Relaxed structures: PdWP2

In PdWP2, one P atom in 16 was replaced by C or Bi. All runs used one cell of 32 atoms, in which the atoms and the lattice relaxed.

C substituting for P in PdWP2 (P63/mmc), 1 in 16, relaxed in r2SCAN:
{"group": "P3m1", "cell": {"a": 6.778, "c": 11.943}, "sites": [["C", "1a", 0, 0, 0.1536], ["P", "1a", 0, 0, 0.3801], ["P", "1c", "2/3", "1/3", 0.6299], ["P", "1c", "2/3", "1/3", 0.8774], ["P", "3d", 0.1659, 0.3317, 0.873], ["P", "3d", 0.1672, 0.3344, 0.6274], ["P", "3d", 0.501, 0.0019, 0.1245], ["P", "3d", 0.502, 0.004, 0.3646], ["Pd", "1b", "1/3", "2/3", 0.4969], ["Pd", "1b", "1/3", "2/3", 0.9991], ["Pd", "3d", 0.3182, 0.1591, 0.0032], ["Pd", "3d", 0.3409, 0.1704, 0.5022], ["W", "1b", "1/3", "2/3", 0.2449], ["W", "1b", "1/3", "2/3", 0.7501], ["W", "3d", 0.313, 0.1565, 0.2432], ["W", "3d", 0.3343, 0.1671, 0.7512]]}

C substituting for P in PdWP2 (P63/mmc), 1 in 16, relaxed in PBEsol:
{"group": "P3m1", "cell": {"a": 6.734, "c": 11.833}, "sites": [["C", "1a", 0, 0, 0.149], ["P", "1a", 0, 0, 0.3815], ["P", "1c", "2/3", "1/3", 0.6276], ["P", "1c", "2/3", "1/3", 0.8825], ["P", "3d", 0.1657, 0.3314, 0.8736], ["P", "3d", 0.167, 0.334, 0.6262], ["P", "3d", 0.5009, 0.0018, 0.1229], ["P", "3d", 0.502, 0.004, 0.3659], ["Pd", "1b", "1/3", "2/3", 0.4964], ["Pd", "1b", "1/3", "2/3", 0.9982], ["Pd", "3d", 0.309, 0.1545, 0.0052], ["Pd", "3d", 0.3401, 0.1701, 0.5016], ["W", "1b", "1/3", "2/3", 0.2447], ["W", "1b", "1/3", "2/3", 0.7497], ["W", "3d", 0.3122, 0.1561, 0.2432], ["W", "3d", 0.3371, 0.1685, 0.7515]]}

C substituting for P in PdWP2 (P63/mmc), 1 in 16, relaxed in HSE06:
{"group": "P3m1", "cell": {"a": 6.721, "c": 11.962}, "sites": [["C", "1a", 0, 0, 0.1534], ["P", "1a", 0, 0, 0.3801], ["P", "1c", "2/3", "1/3", 0.6302], ["P", "1c", "2/3", "1/3", 0.8773], ["P", "3d", 0.1659, 0.3319, 0.8734], ["P", "3d", 0.1672, 0.3344, 0.6273], ["P", "3d", 0.501, 0.002, 0.1244], ["P", "3d", 0.502, 0.004, 0.3646], ["Pd", "1b", "1/3", "2/3", 0.4966], ["Pd", "1b", "1/3", "2/3", 0.9993], ["Pd", "3d", 0.3196, 0.1598, 0.0033], ["Pd", "3d", 0.3418, 0.1709, 0.5018], ["W", "1b", "1/3", "2/3", 0.2447], ["W", "1b", "1/3", "2/3", 0.7503], ["W", "3d", 0.313, 0.1565, 0.2432], ["W", "3d", 0.3339, 0.167, 0.7513]]}

Bi substituting for P in PdWP2 (P63/mmc), 1 in 16, relaxed in r2SCAN:
{"group": "P3m1", "cell": {"a": 6.882, "c": 12.13}, "sites": [["Bi", "1a", 0, 0, 0.1154], ["P", "1a", 0, 0, 0.3615], ["P", "1c", "2/3", "1/3", 0.6315], ["P", "1c", "2/3", "1/3", 0.8516], ["P", "3d", 0.0042, 0.5021, 0.382], ["P", "3d", 0.1669, 0.3339, 0.6269], ["P", "3d", 0.1678, 0.3356, 0.8713], ["P", "3d", 0.5032, 0.0065, 0.1326], ["Pd", "1b", "1/3", "2/3", 0.0017], ["Pd", "1b", "1/3", "2/3", 0.5033], ["Pd", "3d", 0.33, 0.165, 0.5021], ["Pd", "3d", 0.3729, 0.1864, 0.9863], ["W", "1b", "1/3", "2/3", 0.2561], ["W", "1b", "1/3", "2/3", 0.7498], ["W", "3d", 0.3219, 0.1609, 0.7465], ["W", "3d", 0.3598, 0.1799, 0.262]]}

Bi substituting for P in PdWP2 (P63/mmc), 1 in 16, relaxed in PBEsol:
{"group": "P3m1", "cell": {"a": 6.837, "c": 12.023}, "sites": [["Bi", "1a", 0, 0, 0.1136], ["P", "1a", 0, 0, 0.3637], ["P", "1c", "2/3", "1/3", 0.6311], ["P", "1c", "2/3", "1/3", 0.8499], ["P", "3d", 0.0043, 0.5021, 0.3831], ["P", "3d", 0.1672, 0.3344, 0.6249], ["P", "3d", 0.1679, 0.3357, 0.874], ["P", "3d", 0.5036, 0.0072, 0.1309], ["Pd", "1b", "1/3", "2/3", 0.0034], ["Pd", "1b", "1/3", "2/3", 0.5036], ["Pd", "3d", 0.331, 0.1655, 0.5022], ["Pd", "3d", 0.3758, 0.1879, 0.9865], ["W", "1b", "1/3", "2/3", 0.2554], ["W", "1b", "1/3", "2/3", 0.75], ["W", "3d", 0.3185, 0.1592, 0.7463], ["W", "3d", 0.3591, 0.1796, 0.2618]]}

Bi substituting for P in PdWP2 (P63/mmc), 1 in 16, relaxed in HSE06:
{"group": "P3m1", "cell": {"a": 6.807, "c": 12.199}, "sites": [["Bi", "1a", 0, 0, 0.1166], ["P", "1a", 0, 0, 0.363], ["P", "1c", "2/3", "1/3", 0.6307], ["P", "1c", "2/3", "1/3", 0.8532], ["P", "3d", 0.0046, 0.5023, 0.382], ["P", "3d", 0.167, 0.334, 0.6268], ["P", "3d", 0.1675, 0.335, 0.871], ["P", "3d", 0.5035, 0.007, 0.1327], ["Pd", "1b", "1/3", "2/3", 0], ["Pd", "1b", "1/3", "2/3", 0.5031], ["Pd", "3d", 0.3292, 0.1646, 0.5014], ["Pd", "3d", 0.3694, 0.1847, 0.9862], ["W", "1b", "1/3", "2/3", 0.2558], ["W", "1b", "1/3", "2/3", 0.7505], ["W", "3d", 0.3229, 0.1614, 0.747], ["W", "3d", 0.359, 0.1795, 0.2619]]}
